Relaxed structures from a DFT study of a free-standing (111) film of 2 cation layers cut from polar orthorhombic (Pca21) HfO2; polar axis c, with 1 × (OH⁻ added on the positive face and H⁺ added on the negative face) per 45 Å² cell

They can include metastable forms, forms that only their symmetry keeps from distorting, and reference structures, such as a clean host or a free molecule. Many lattices were held, and may come from another functional. Learned potentials proposed many of the starting structures, and made any amorphous part.

A film (2 H, 8 Hf and 17 O atoms), relaxed in r2SCAN+rVV10:
27
Lattice="7.1084 0 0 3.5377 6.319 0 0 0 21.2" pbc="T T F"
H 6.039 5.167 6.979
O 6.303 4.402 7.497
O 0.947 0.068 8.303
O 8.739 5.768 8.409
O 3.559 2.484 8.536
Hf 3.429 4.889 9.082
O 6.871 2.416 9.224
Hf 5.107 1.34 9.35
Hf 1.785 1.594 9.265
Hf 7.12 4.564 9.28
O 3.305 0.216 9.944
O 8.954 3.676 10.02
O 5.102 4.373 10.161
O 9.974 6.288 10.541
O 4.548 1.967 11.249
O 1.569 1.411 11.282
O 7.189 4.613 11.616
Hf 3.416 0.36 12.142
Hf 8.673 3.268 12.099
Hf 5.285 3.744 12.065
Hf 6.951 0.257 12.42
O 3.274 4.304 12.454
O 6.814 2.396 12.819
O 5.248 5.702 12.908
O 5.101 0.06 13.158
O 2.637 1.907 13.463
H 3.135 2.221 14.221

A film (2 H, 8 Hf and 17 O atoms), relaxed in r2SCAN+rVV10:
27
Lattice="7.1084 0 0 3.5377 6.319 0 0 0 21.1" pbc="T T F"
H 8.657 3.702 6.982
O 8.092 3.283 7.64
O 1.011 0.054 8.203
O 8.756 5.796 8.313
O 3.627 2.573 8.453
Hf 1.74 1.715 9.048
Hf 3.452 4.925 9.034
Hf 5.068 1.362 9.301
Hf 7.286 4.523 9.292
O 6.795 2.448 9.404
O 3.331 0.222 9.817
O 5.169 4.401 10.012
O 9.048 3.734 10.054
O 9.979 6.292 10.467
O 1.594 1.44 11.145
O 4.505 2.001 11.182
O 7.233 4.613 11.479
Hf 5.314 3.749 11.934
Hf 3.411 0.368 12.012
Hf 8.713 3.241 12.059
Hf 6.969 0.264 12.332
O 3.319 4.298 12.402
O 6.823 2.412 12.735
O 5.279 5.702 12.782
O 5.109 0.06 13.031
O 2.638 1.875 13.394
H 3.185 2.187 14.118

A film (2 H, 8 Hf and 17 O atoms), relaxed in r2SCAN+rVV10:
27
Lattice="7.1084 0 0 3.5377 6.319 0 0 0 20.9" pbc="T T F"
H 5.698 3.686 6.979
O 5.655 4.481 7.517
O 0.793 0.255 8.058
O 8.704 5.655 8.097
O 3.641 2.491 8.217
Hf 3.585 4.835 8.671
O 6.862 2.501 8.925
Hf 1.835 1.648 8.98
Hf 7.117 4.58 9.049
Hf 5.185 1.253 9.065
O 3.314 0.248 9.627
O 9.013 3.676 9.73
O 5.057 4.494 9.992
O 9.94 6.279 10.247
O 4.568 1.984 10.932
O 1.57 1.41 10.986
O 7.204 4.615 11.264
Hf 3.429 0.374 11.841
Hf 8.694 3.275 11.799
Hf 5.279 3.747 11.818
Hf 6.963 0.246 12.108
O 3.277 4.319 12.228
O 6.841 2.417 12.53
O 5.281 5.71 12.633
O 5.105 0.076 12.854
O 2.669 1.914 13.152
H 3.152 2.223 13.921
